Relaxed crystal structures

WO3 (P21/c), relaxed in r2SCAN+U+rVV10:
{"group": "P2_1/c", "cell": {"a": 5.253, "b": 5.088, "c": 7.618, "beta": 92.39}, "sites": [["W", "4e", 0.2546, 0.2393, 0.2868], ["O", "4e", 0.2519, 0.3396, 0.5073], ["O", "4e", 0.451, 0.5452, 0.2064], ["O", "4e", 0.9594, 0.4569, 0.206]]}

WSiO5 (P4/n), relaxed in r2SCAN+U+rVV10:
{"group": "P4/n", "origin": 2, "cell": {"a": 6.313, "c": 4.077}, "sites": [["W", "2c", 0.25, 0.25, 0.1998], ["Si", "2b", 0.25, 0.75, 0.5], ["O", "2c", 0.25, 0.25, 0.7737], ["O", "8g", 0.2898, 0.5427, 0.2754]]}

WB2O6 (P21212), relaxed in r2SCAN+U+rVV10:
{"group": "P2_12_12", "cell": {"a": 6.767, "b": 7.898, "c": 3.989}, "sites": [["W", "2a", 0, 0, 0.2678], ["B", "4c", 0.1166, 0.3736, 0.0606], ["O", "2a", 0, 0, 0.7053], ["O", "2b", 0, 0.5, 0.1805], ["O", "4c", 0.2483, 0.4057, 0.8076], ["O", "4c", 0.1106, 0.2176, 0.2017]]}

WMoO6 (P-1), relaxed in r2SCAN+U+rVV10:
{"group": "P-1", "cell": {"a": 5.241, "b": 5.042, "c": 7.664, "alpha": 89.78, "beta": 92.67, "gamma": 90.18}, "sites": [["Mo", "2i", 0.2581, 0.2363, 0.2928], ["W", "2i", 0.2553, 0.2631, 0.7924], ["O", "2i", 0.2531, 0.345, 0.5064], ["O", "2i", 0.2527, 0.1521, 0.008], ["O", "2i", 0.4462, 0.5496, 0.2042], ["O", "2i", 0.9568, 0.4563, 0.2038], ["O", "2i", 0.4486, 0.9511, 0.7021], ["O", "2i", 0.9588, 0.0419, 0.7023]]}

W3MoO12 (P-1), no spin, relaxed in r2SCAN+U+rVV10:
{"group": "P-1", "cell": {"a": 5.248, "b": 5.068, "c": 15.274, "alpha": 90.11, "beta": 92.53, "gamma": 89.93}, "sites": [["W", "2i", 0.2542, 0.243, 0.1443], ["Mo", "2i", 0.2577, 0.2686, 0.3955], ["W", "2i", 0.2559, 0.2322, 0.6451], ["W", "2i", 0.2548, 0.2569, 0.8942], ["O", "2i", 0.2531, 0.3444, 0.2539], ["O", "2i", 0.2527, 0.1587, 0.5029], ["O", "2i", 0.2514, 0.3423, 0.7537], ["O", "2i", 0.2522, 0.1575, 0.0039], ["O", "2i", 0.4513, 0.5468, 0.1028], ["O", "2i", 0.9599, 0.4582, 0.1026], ["O", "2i", 0.4475, 0.9528, 0.3528], ["O", "2i", 0.957, 0.0457, 0.3527], ["O", "2i", 0.4483, 0.5467, 0.6016], ["O", "2i", 0.9577, 0.4559, 0.6016], ["O", "2i", 0.4498, 0.9529, 0.8526], ["O", "2i", 0.959, 0.042, 0.8523]]}

CrWO6 (P-1), relaxed in r2SCAN+U+rVV10:
{"group": "P-1", "cell": {"a": 5.051, "b": 4.791, "c": 7.693, "alpha": 89.38, "beta": 93.18, "gamma": 90.72}, "sites": [["Cr", "2i", 0.2634, 0.2446, 0.3033], ["W", "2i", 0.2557, 0.2533, 0.7979], ["O", "2i", 0.254, 0.3562, 0.4965], ["O", "2i", 0.2558, 0.1372, 0.0102], ["O", "2i", 0.4263, 0.5585, 0.2069], ["O", "2i", 0.9507, 0.4472, 0.2055], ["O", "2i", 0.4489, 0.9285, 0.6929], ["O", "2i", 0.9457, 0.0349, 0.6951]]}

WMoO6 (P-1), relaxed in r2SCAN+U+rVV10:
{"group": "P-1", "cell": {"a": 5.25, "b": 5.06, "c": 15.28, "alpha": 89.99, "beta": 92.63, "gamma": 90.01}, "sites": [["W", "2i", 0.2556, 0.2437, 0.1449], ["Mo", "2i", 0.2602, 0.2757, 0.3972], ["Mo", "2i", 0.258, 0.2251, 0.6468], ["W", "2i", 0.2532, 0.256, 0.8945], ["O", "2i", 0.2547, 0.3448, 0.2541], ["O", "2i", 0.2533, 0.1533, 0.5027], ["O", "2i", 0.2505, 0.3453, 0.753], ["O", "2i", 0.2517, 0.156, 0.0041], ["O", "2i", 0.4525, 0.5462, 0.1028], ["O", "2i", 0.9608, 0.4584, 0.1027], ["O", "2i", 0.4474, 0.9505, 0.3511], ["O", "2i", 0.9559, 0.045, 0.3515], ["O", "2i", 0.444, 0.5487, 0.6004], ["O", "2i", 0.9541, 0.4542, 0.6005], ["O", "2i", 0.4497, 0.9543, 0.8522], ["O", "2i", 0.9592, 0.042, 0.8519]]}

VWO5 (P4/n), relaxed in r2SCAN+U+rVV10:
{"group": "P4/n", "origin": 2, "cell": {"a": 6.569, "c": 4.175}, "sites": [["V", "2c", 0.25, 0.25, 0.1532], ["W", "2b", 0.25, 0.75, 0.5], ["O", "2c", 0.25, 0.25, 0.7688], ["O", "8g", 0.3065, 0.5359, 0.2563]]}

VWO5 (C2/m), relaxed in r2SCAN+U+rVV10:
{"group": "C2/m", "cell": {"a": 12.098, "b": 3.782, "c": 7.771, "beta": 89.39}, "sites": [["V", "4i", 0.8472, 0, 0.2947], ["W", "4i", 0.1485, 0, 0.2132], ["O", "4i", 0.8484, 0, 0.5048], ["O", "4i", 0.1503, 0, -0.0097], ["O", "4i", 0.0026, 0, 0.2525], ["O", "4i", 0.3132, 0, 0.2522], ["O", "4i", 0.6785, 0, 0.2487]]}

GeWO5 (P4/n), relaxed in r2SCAN+U+rVV10:
{"group": "P4/n", "origin": 2, "cell": {"a": 6.423, "c": 4.031}, "sites": [["W", "2c", 0.25, 0.25, 0.1893], ["Ge", "2b", 0.25, 0.75, 0.5], ["O", "2c", 0.25, 0.25, 0.7563], ["O", "8g", 0.3132, 0.5346, 0.2593]]}

WO(CO4) (P4/n), no spin, relaxed in r2SCAN+U+rVV10:
{"group": "P4/n", "origin": 2, "cell": {"a": 5.882, "c": 3.969}, "sites": [["W", "2c", 0.25, 0.25, 0.2409], ["C", "2b", 0.25, 0.75, 0.5], ["O", "2c", 0.25, 0.25, 0.7987], ["O", "8g", 0.296, 0.5662, 0.2977]]}

W2Mo3O15 (P21), no spin, relaxed in r2SCAN+U+rVV10:
{"group": "P2_1", "cell": {"a": 5.229, "b": 5.182, "c": 19.584, "beta": 91.24}, "sites": [["Mo", "2a", 0.2642, 0.2296, 0.1164], ["W", "2a", 0.2603, 0.2675, 0.3163], ["Mo", "2a", 0.2586, 0.232, 0.516], ["W", "2a", 0.2474, 0.2708, 0.7136], ["Mo", "2a", 0.255, 0.2241, 0.915], ["O", "2a", 0.27, 0.2938, 0.2032], ["O", "2a", 0.2523, 0.2077, 0.4038], ["O", "2a", 0.2456, 0.3193, 0.6013], ["O", "2a", 0.2552, 0.2194, 0.8014], ["O", "2a", 0.2387, 0.2593, 1.0025], ["O", "2a", 0.4448, 0.5654, 0.093], ["O", "2a", 0.9524, 0.4582, 0.098], ["O", "2a", 0.4536, 0.9612, 0.2933], ["O", "2a", 0.9615, 0.0548, 0.2904], ["O", "2a", 0.4441, 0.5651, 0.4876], ["O", "2a", 0.9513, 0.4652, 0.4879], ["O", "2a", 0.4472, 0.964, 0.6879], ["O", "2a", 0.9541, 0.0516, 0.6906], ["O", "2a", 0.4397, 0.5633, 0.896], ["O", "2a", 0.9455, 0.4618, 0.8915]]}

V2W2O11 (C2/m), relaxed in r2SCAN+U+rVV10:
{"group": "C2/m", "cell": {"a": 26.413, "b": 3.708, "c": 3.987, "beta": 89.93}, "sites": [["W", "4i", 0.0709, 0, 0.0716], ["V", "4i", 0.207, 0, 0.9005], ["O", "2a", 0, 0, 0], ["O", "4i", 0.0703, 0, 0.5083], ["O", "4i", 0.5715, 0, 0.9992], ["O", "4i", 0.1418, 0, 1.0001], ["O", "4i", 0.2064, 0, 0.5035], ["O", "4i", 0.2797, 0, 1.0088]]}

V2W2O11 (P-1), no spin, relaxed in r2SCAN+U+rVV10:
{"group": "P-1", "cell": {"a": 5.379, "b": 5.379, "c": 13.376, "alpha": 95.25, "beta": 95.49, "gamma": 93.93}, "sites": [["V", "2i", 0.1516, 0.0546, 0.4128], ["V", "2i", 0.3482, 0.4452, 0.5872], ["W", "2i", 0.0045, 0.0773, 0.1411], ["W", "2i", 0.4931, 0.5659, 0.1411], ["O", "1a", 0, 0, 0], ["O", "1e", 0.5, 0.5, 0], ["O", "2i", 0.07, 0.0688, 0.2822], ["O", "2i", 0.1367, 0.143, 0.5592], ["O", "2i", 0.1472, 0.6473, 0.588], ["O", "2i", 0.1727, 0.6632, 0.8598], ["O", "2i", 0.262, 0.1671, 0.8581], ["O", "2i", 0.2332, 0.7427, 0.1402], ["O", "2i", 0.3251, 0.246, 0.1425], ["O", "2i", 0.3534, 0.8532, 0.4121], ["O", "2i", 0.3629, 0.3574, 0.4403], ["O", "2i", 0.4276, 0.429, 0.7177]]}

WMoO6 (P21), relaxed in r2SCAN+U+rVV10:
{"group": "P2_1", "cell": {"a": 5.071, "b": 5.247, "c": 15.312, "beta": 90}, "sites": [["W", "2a", 0.2438, 0.253, 0.1448], ["Mo", "2a", 0.2755, 0.2469, 0.3969], ["Mo", "2a", 0.2253, 0.259, 0.6467], ["W", "2a", 0.2558, 0.2493, 0.8945], ["O", "2a", 0.3414, 0.2368, 0.2539], ["O", "2a", 0.1569, 0.2685, 0.5026], ["O", "2a", 0.3418, 0.2378, 0.753], ["O", "2a", 0.1594, 0.2652, 0.004], ["O", "2a", 0.5464, 0.4558, 0.1036], ["O", "2a", 0.4587, 0.9639, 0.1035], ["O", "2a", 0.9497, 0.0534, 0.352], ["O", "2a", 0.0449, 0.5452, 0.3522], ["O", "2a", 0.5495, 0.4516, 0.6011], ["O", "2a", 0.4543, 0.9615, 0.6016], ["O", "2a", 0.9541, 0.0472, 0.8529], ["O", "2a", 0.0418, 0.5378, 0.8529]]}

WMoO6 (P21/m), relaxed in r2SCAN+U+rVV10:
{"group": "P2_1/m", "cell": {"a": 13.848, "b": 3.711, "c": 3.82, "beta": 89.73}, "sites": [["Mo", "2e", 0.1049, 0.25, 0.0617], ["W", "2e", 0.6065, 0.25, 0.4546], ["O", "2e", 0.2251, 0.25, 0.0262], ["O", "2e", 0.0861, 0.25, 0.5171], ["O", "2e", 0.9327, 0.25, 0.003], ["O", "2e", 0.7279, 0.25, 0.474], ["O", "2e", 0.5877, 0.25, 0.9837], ["O", "2e", 0.4322, 0.25, 0.5004]]}
